Relaxed structures: Pm-3m ScF3(110) on P-3m1 SrZn2As2(0001)

4 cells of ScF3(110) on 6 of SrZn2As2(0001), with [001] along [11-20]; the film is strained by +4.2% and −4.3% in the plane and +0.5% along its normal. The learned potential PET-MAD placed the film on the substrate, for up to three pairs of terminations. DFT then relaxed up to 6 Å on each side of the interface, with the rest of the substrate held and the rest of the film rigid, and the same atoms of each slab alone.

The interface (48 As, 84 F, 28 Sc, 24 Sr and 48 Zn atoms), relaxed in r2SCAN+rVV10:
232
Lattice="4.2022 0 0 0 21.8355 0 0 0 61.44" pbc="T T F"
Zn 2.1 1.214 6.675
Zn 4.202 4.853 6.675
Zn 2.1 8.492 6.675
Zn 4.202 12.131 6.675
Zn 2.1 15.771 6.675
Zn 4.202 19.41 6.675
As 4.199 2.425 7.023
As 2.098 6.065 7.023
As 4.199 9.704 7.023
As 2.098 13.343 7.023
As 4.199 16.982 7.023
As 2.098 20.622 7.023
Sr 0 0.004 9.129
Sr 2.101 3.643 9.129
Sr 0 7.282 9.129
Sr 2.101 10.921 9.129
Sr 0 14.561 9.129
Sr 2.101 18.2 9.129
As 2.101 1.213 11.1
As 0 4.852 11.1
As 2.101 8.492 11.1
As 0 12.131 11.1
As 2.101 15.77 11.1
As 0 19.409 11.1
Zn 0 2.426 11.82
Zn 2.101 6.065 11.82
Zn 0 9.705 11.82
Zn 2.101 13.344 11.82
Zn 0 16.983 11.82
Zn 2.101 20.622 11.82
Zn 2.101 1.213 13.688
Zn 0 4.852 13.688
Zn 2.101 8.492 13.688
Zn 0 12.131 13.688
Zn 2.101 15.77 13.688
Zn 0 19.409 13.688
As 0 2.426 14.409
As 2.101 6.065 14.409
As 0 9.705 14.409
As 2.101 13.344 14.409
As 0 16.983 14.409
As 2.101 20.622 14.409
Sr 0 0 16.378
Sr 2.101 3.639 16.378
Sr 0 7.278 16.378
Sr 2.101 10.918 16.378
Sr 0 14.557 16.378
Sr 2.101 18.196 16.378
As 2.101 1.213 18.347
As 0 4.852 18.347
As 2.101 8.492 18.347
As 0 12.131 18.347
As 2.101 15.77 18.347
As 0 19.409 18.347
Zn 0 2.426 19.067
Zn 2.101 6.065 19.067
Zn 0 9.705 19.067
Zn 2.101 13.344 19.067
Zn 0 16.983 19.067
Zn 2.101 20.622 19.067
Zn 2.101 1.213 20.935
Zn 0 4.852 20.935
Zn 2.101 8.492 20.935
Zn 0 12.131 20.935
Zn 2.101 15.77 20.935
Zn 0 19.409 20.935
As 0 2.426 21.655
As 2.101 6.065 21.655
As 0 9.705 21.655
As 2.101 13.344 21.655
As 0 16.983 21.655
As 2.101 20.622 21.655
Sr 0 0 23.625
Sr 2.101 3.639 23.625
Sr 0 7.278 23.625
Sr 2.101 10.918 23.625
Sr 0 14.557 23.625
Sr 2.101 18.196 23.625
As 2.101 1.213 25.594
As 0 4.852 25.594
As 2.101 8.492 25.594
As 0 12.131 25.594
As 2.101 15.77 25.594
As 0 19.409 25.594
Zn 0 2.426 26.314
Zn 2.101 6.065 26.314
Zn 0 9.705 26.314
Zn 2.101 13.344 26.314
Zn 0 16.983 26.314
Zn 2.101 20.622 26.314
Zn 2.101 1.213 28.182
Zn 0 4.852 28.182
Zn 2.101 8.492 28.182
Zn 0 12.131 28.182
Zn 2.101 15.77 28.182
Zn 0 19.409 28.182
As 4.192 2.447 28.89
As 2.112 6.074 28.934
As 0.015 9.672 28.873
As 2.111 13.365 28.89
As 4.191 16.992 28.934
As 2.086 20.59 28.873
Sr 2.151 10.913 30.741
Sr 4.152 21.83 30.741
Sr 2.063 3.675 30.911
Sr 0.038 14.592 30.911
Sr 0.04 7.252 30.956
Sr 2.061 18.17 30.956
As 2.039 1.194 32.618
As 0.062 12.112 32.618
As 2.24 8.565 32.952
As 4.063 19.483 32.952
Zn 4.158 2.28 33.223
As 4.097 4.838 33.2
Zn 2.145 13.198 33.223
As 2.206 15.756 33.2
Zn 0.155 9.81 33.292
Zn 1.946 20.728 33.292
Zn 2.002 6.109 33.682
Zn 0.099 17.027 33.682
F 3.96 1.856 35.16
F 2.343 12.774 35.16
F 1.952 6.927 35.583
F 0.335 9.195 35.594
F 0.148 17.845 35.583
F 1.765 20.112 35.594
F 1.678 3.724 35.881
Sc 2.433 8.814 35.913
F 0.422 14.641 35.881
Sc 3.87 19.732 35.913
Sc 3.793 3.622 35.951
Sc 2.509 14.54 35.951
F 3.591 5.218 37.119
F 2.605 10.481 37.09
F 2.712 16.136 37.119
F 3.697 21.399 37.09
F 3.544 2.527 37.612
F 3.176 7.976 37.553
F 2.759 13.445 37.612
F 3.128 18.894 37.553
F 1.295 0.808 38.654
Sc 3.388 0.843 38.684
F 1.153 6.34 38.743
Sc 3.234 6.333 38.728
F 0.806 11.726 38.653
Sc 2.915 11.76 38.684
F 0.947 17.258 38.743
Sc 3.07 17.251 38.728
F 3.151 2.214 40.168
F 3.151 4.943 40.168
F 3.151 7.673 40.168
F 3.151 10.402 40.168
F 3.151 13.131 40.168
F 3.151 15.861 40.168
F 3.151 18.59 40.168
F 3.151 21.32 40.168
F 1.05 3.578 41.601
Sc 3.151 3.578 41.601
F 1.05 9.037 41.601
Sc 3.151 9.037 41.601
F 1.05 14.496 41.601
Sc 3.151 14.496 41.601
F 1.05 19.955 41.601
Sc 3.151 19.955 41.601
F 3.151 2.214 43.034
F 3.151 4.943 43.034
F 3.151 7.673 43.034
F 3.151 10.402 43.034
F 3.151 13.131 43.034
F 3.151 15.861 43.034
F 3.151 18.59 43.034
F 3.151 21.32 43.034
F 1.05 0.849 44.467
Sc 3.151 0.849 44.467
F 1.05 6.308 44.467
Sc 3.151 6.308 44.467
F 1.05 11.767 44.467
Sc 3.151 11.767 44.467
F 1.05 17.226 44.467
Sc 3.151 17.226 44.467
F 3.151 2.214 45.899
F 3.151 4.943 45.899
F 3.151 7.673 45.899
F 3.151 10.402 45.899
F 3.151 13.131 45.899
F 3.151 15.861 45.899
F 3.151 18.59 45.899
F 3.151 21.32 45.899
F 1.05 3.578 47.332
Sc 3.151 3.578 47.332
F 1.05 9.037 47.332
Sc 3.151 9.037 47.332
F 1.05 14.496 47.332
Sc 3.151 14.496 47.332
F 1.05 19.955 47.332
Sc 3.151 19.955 47.332
F 3.151 2.214 48.765
F 3.151 4.943 48.765
F 3.151 7.673 48.765
F 3.151 10.402 48.765
F 3.151 13.131 48.765
F 3.151 15.861 48.765
F 3.151 18.59 48.765
F 3.151 21.32 48.765
F 1.053 0.823 50.221
Sc 3.157 0.855 50.226
F 1.053 6.282 50.221
Sc 3.157 6.314 50.226
F 1.053 11.741 50.221
Sc 3.157 11.773 50.226
F 1.053 17.2 50.221
Sc 3.157 17.232 50.226
F 3.151 2.405 51.496
F 3.151 7.864 51.496
F 3.151 13.323 51.496
F 3.151 18.782 51.496
F 3.15 5.269 51.924
F 3.15 10.728 51.924
F 3.15 16.187 51.924
F 3.15 21.646 51.924
F 1.053 3.714 52.994
F 1.053 9.173 52.994
F 1.053 14.632 52.994
F 1.053 20.091 52.994
Sc 3.154 3.597 53.057
Sc 3.154 9.056 53.057
Sc 3.154 14.515 53.057
Sc 3.154 19.973 53.057
F 3.148 2.906 54.75
F 3.148 8.364 54.75
F 3.148 13.823 54.75
F 3.148 19.282 54.75

The strained slab of Pm-3m ScF3(110) alone (84 F and 28 Sc atoms), relaxed in r2SCAN+rVV10:
112
Lattice="4.2022 0 0 0 21.8355 0 0 0 34.56" pbc="T T F"
F 3.15 2.987 6.998
F 3.15 13.911 6.996
F 3.15 8.226 7.072
F 3.15 19.148 7.069
Sc 3.15 3.607 8.708
Sc 3.151 9.033 8.705
Sc 3.15 14.525 8.709
Sc 3.151 19.95 8.704
F 1.049 3.699 8.809
F 1.049 9.178 8.767
F 1.049 14.615 8.812
F 1.05 20.095 8.767
F 3.15 5.276 9.845
F 3.15 10.711 9.849
F 3.15 16.194 9.845
F 3.15 21.628 9.85
F 3.15 2.392 10.263
F 3.151 7.869 10.288
F 3.15 13.311 10.265
F 3.151 18.787 10.287
Sc 3.153 0.849 11.541
Sc 3.154 6.31 11.549
Sc 3.153 11.767 11.541
Sc 3.154 17.228 11.549
F 1.05 0.813 11.552
F 1.051 6.274 11.553
F 1.05 11.73 11.552
F 1.051 17.191 11.553
F 3.151 2.209 13.007
F 3.151 4.938 13.007
F 3.151 7.668 13.007
F 3.151 10.397 13.007
F 3.151 13.127 13.007
F 3.151 15.856 13.007
F 3.151 18.586 13.007
F 3.151 21.315 13.007
F 1.05 3.574 14.44
Sc 3.151 3.574 14.44
F 1.05 9.033 14.44
Sc 3.151 9.033 14.44
F 1.05 14.491 14.44
Sc 3.151 14.491 14.44
F 1.05 19.95 14.44
Sc 3.151 19.95 14.44
F 3.151 2.209 15.872
F 3.151 4.938 15.872
F 3.151 7.668 15.872
F 3.151 10.397 15.872
F 3.151 13.127 15.872
F 3.151 15.856 15.872
F 3.151 18.586 15.872
F 3.151 21.315 15.872
F 1.05 0.844 17.305
Sc 3.151 0.844 17.305
F 1.05 6.303 17.305
Sc 3.151 6.303 17.305
F 1.05 11.762 17.305
Sc 3.151 11.762 17.305
F 1.05 17.221 17.305
Sc 3.151 17.221 17.305
F 3.151 2.209 18.738
F 3.151 4.938 18.738
F 3.151 7.668 18.738
F 3.151 10.397 18.738
F 3.151 13.127 18.738
F 3.151 15.856 18.738
F 3.151 18.586 18.738
F 3.151 21.315 18.738
F 1.05 3.574 20.171
Sc 3.151 3.574 20.171
F 1.05 9.033 20.171
Sc 3.151 9.033 20.171
F 1.05 14.491 20.171
Sc 3.151 14.491 20.171
F 1.05 19.95 20.171
Sc 3.151 19.95 20.171
F 3.151 2.209 21.604
F 3.151 4.938 21.604
F 3.151 7.668 21.604
F 3.151 10.397 21.604
F 3.151 13.127 21.604
F 3.151 15.856 21.604
F 3.151 18.586 21.604
F 3.151 21.315 21.604
F 1.052 0.819 23.059
Sc 3.157 0.85 23.065
F 1.052 6.277 23.059
Sc 3.157 6.309 23.065
F 1.052 11.736 23.059
Sc 3.157 11.768 23.065
F 1.052 17.195 23.059
Sc 3.157 17.227 23.065
F 3.15 2.401 24.335
F 3.15 7.859 24.335
F 3.15 13.318 24.335
F 3.15 18.777 24.335
F 3.15 5.265 24.763
F 3.15 10.723 24.763
F 3.15 16.182 24.763
F 3.15 21.641 24.763
F 1.052 3.71 25.833
F 1.052 9.168 25.833
F 1.052 14.627 25.833
F 1.052 20.086 25.833
Sc 3.153 3.592 25.896
Sc 3.153 9.051 25.896
Sc 3.153 14.51 25.896
Sc 3.153 19.969 25.896
F 3.147 2.901 27.589
F 3.147 8.36 27.589
F 3.147 13.818 27.589
F 3.147 19.277 27.589
